Relaxed structures: Ni(111) on ZnWO4(010) (wolframite structure)

The metal film is strained to fit the substrate, and the learned potential PET-MAD placed it. DFT then relaxed the substrate's upper half and the film's two nearest planes, with the rest of the film rigid.

The substrate's slab alone (48 O, 12 W and 12 Zn atoms), relaxed in r2SCAN+rVV10:
72
Lattice="-4.8632 -4.6569 0 4.9774 -9.3138 0 0 0 28.9891" pbc="T T F"
O -0.241 -10.504 5.5
O -2.04 -8.113 5.503
O 2.861 -8.113 5.503
O -0.279 -5.847 5.5
O -2.078 -3.456 5.503
O -0.317 -1.19 5.5
Zn 1.31 -9.308 6.032
Zn -3.629 -4.651 6.032
Zn 1.272 -4.651 6.032
W -1.123 -11.633 6.558
W -1.161 -6.977 6.558
W -1.199 -2.32 6.558
O 0.385 -12.67 7.081
O 2.268 -10.606 7.081
O 0.347 -8.013 7.081
O -2.671 -5.949 7.081
O 2.23 -5.949 7.081
O 0.309 -3.357 7.081
O -0.21 -10.627 8.253
O -2.083 -7.998 8.256
O 2.818 -7.998 8.256
O -0.248 -5.97 8.253
O -2.121 -3.341 8.256
O -0.286 -1.313 8.253
W 1.323 -11.645 8.725
W -3.616 -6.988 8.725
W 1.285 -6.988 8.725
Zn -1.148 -9.316 9.477
Zn 3.753 -9.316 9.477
Zn -1.186 -4.659 9.477
O 0.579 -12.837 9.826
O 2.062 -10.447 9.826
O 0.541 -8.18 9.826
O -2.878 -5.79 9.826
O 2.024 -5.79 9.826
O 0.503 -3.523 9.826
O -0.389 -10.447 11.219
O -1.909 -8.18 11.219
O 2.992 -8.18 11.219
O -0.427 -5.79 11.219
O -1.947 -3.523 11.219
O -0.465 -1.134 11.219
Zn 1.302 -9.314 11.568
Zn -3.637 -4.657 11.568
Zn 1.264 -4.657 11.568
W -1.168 -6.985 12.32
W 3.733 -6.985 12.32
W -1.206 -2.328 12.32
O 0.403 -12.658 12.79
O 2.238 -10.629 12.789
O 0.365 -8.001 12.79
O -2.701 -5.973 12.789
O 2.2 -5.973 12.789
O 0.327 -3.344 12.79
O -0.19 -10.613 13.963
O -2.111 -8.02 13.963
O 2.79 -8.02 13.963
O -0.228 -5.957 13.963
O -2.149 -3.363 13.963
O -0.266 -1.3 13.963
W 1.319 -11.647 14.486
W 1.281 -6.99 14.486
W 1.243 -2.333 14.486
Zn -1.151 -9.318 15.011
Zn 3.75 -9.318 15.011
Zn -1.19 -4.661 15.011
O 0.438 -12.779 15.541
O 2.199 -10.513 15.54
O 0.4 -8.122 15.541
O -2.74 -5.856 15.54
O 2.161 -5.856 15.54
O 0.362 -3.465 15.541

The strained film alone (52 Ni atoms), relaxed in r2SCAN+rVV10:
52
Lattice="-4.8632 -4.6569 0 4.9774 -9.3138 0 0 0 28.9891" pbc="T T F"
Ni 0.016 -13.182 17.874
Ni 0.372 -10.674 17.874
Ni 2.626 -9.599 17.874
Ni -1.525 -9.241 17.874
Ni 0.729 -8.167 17.874
Ni 2.982 -7.092 17.874
Ni -1.168 -6.734 17.874
Ni 1.085 -5.659 17.874
Ni -3.065 -5.301 17.874
Ni -0.811 -4.226 17.874
Ni 1.442 -3.151 17.874
Ni -2.708 -2.793 17.874
Ni -0.455 -1.718 17.874
Ni 0.849 -12.018 19.846
Ni 3.102 -10.943 19.846
Ni -1.048 -10.585 19.846
Ni 1.205 -9.51 19.846
Ni 3.459 -8.436 19.846
Ni -0.691 -8.077 19.846
Ni 1.562 -7.003 19.846
Ni -2.588 -6.644 19.846
Ni -0.335 -5.57 19.846
Ni -4.485 -5.212 19.846
Ni 1.918 -4.495 19.846
Ni -2.232 -4.137 19.846
Ni 0.022 -3.062 19.846
Ni -0.571 -11.927 21.827
Ni 1.682 -10.852 21.827
Ni 3.936 -9.778 21.827
Ni -0.215 -9.419 21.827
Ni 2.039 -8.345 21.827
Ni -2.111 -7.986 21.827
Ni 0.142 -6.912 21.827
Ni 2.395 -5.837 21.827
Ni -1.755 -5.479 21.827
Ni 0.499 -4.404 21.827
Ni -3.652 -4.046 21.827
Ni -1.398 -2.971 21.827
Ni 0.855 -1.897 21.827
Ni -0.058 -13.24 23.829
Ni 0.299 -10.733 23.829
Ni 2.552 -9.658 23.829
Ni -1.598 -9.3 23.829
Ni 0.655 -8.225 23.829
Ni 2.909 -7.151 23.829
Ni -1.241 -6.792 23.829
Ni 1.012 -5.718 23.829
Ni -3.138 -5.36 23.829
Ni -0.885 -4.285 23.829
Ni 1.368 -3.21 23.829
Ni -2.782 -2.852 23.829
Ni -0.528 -1.777 23.829
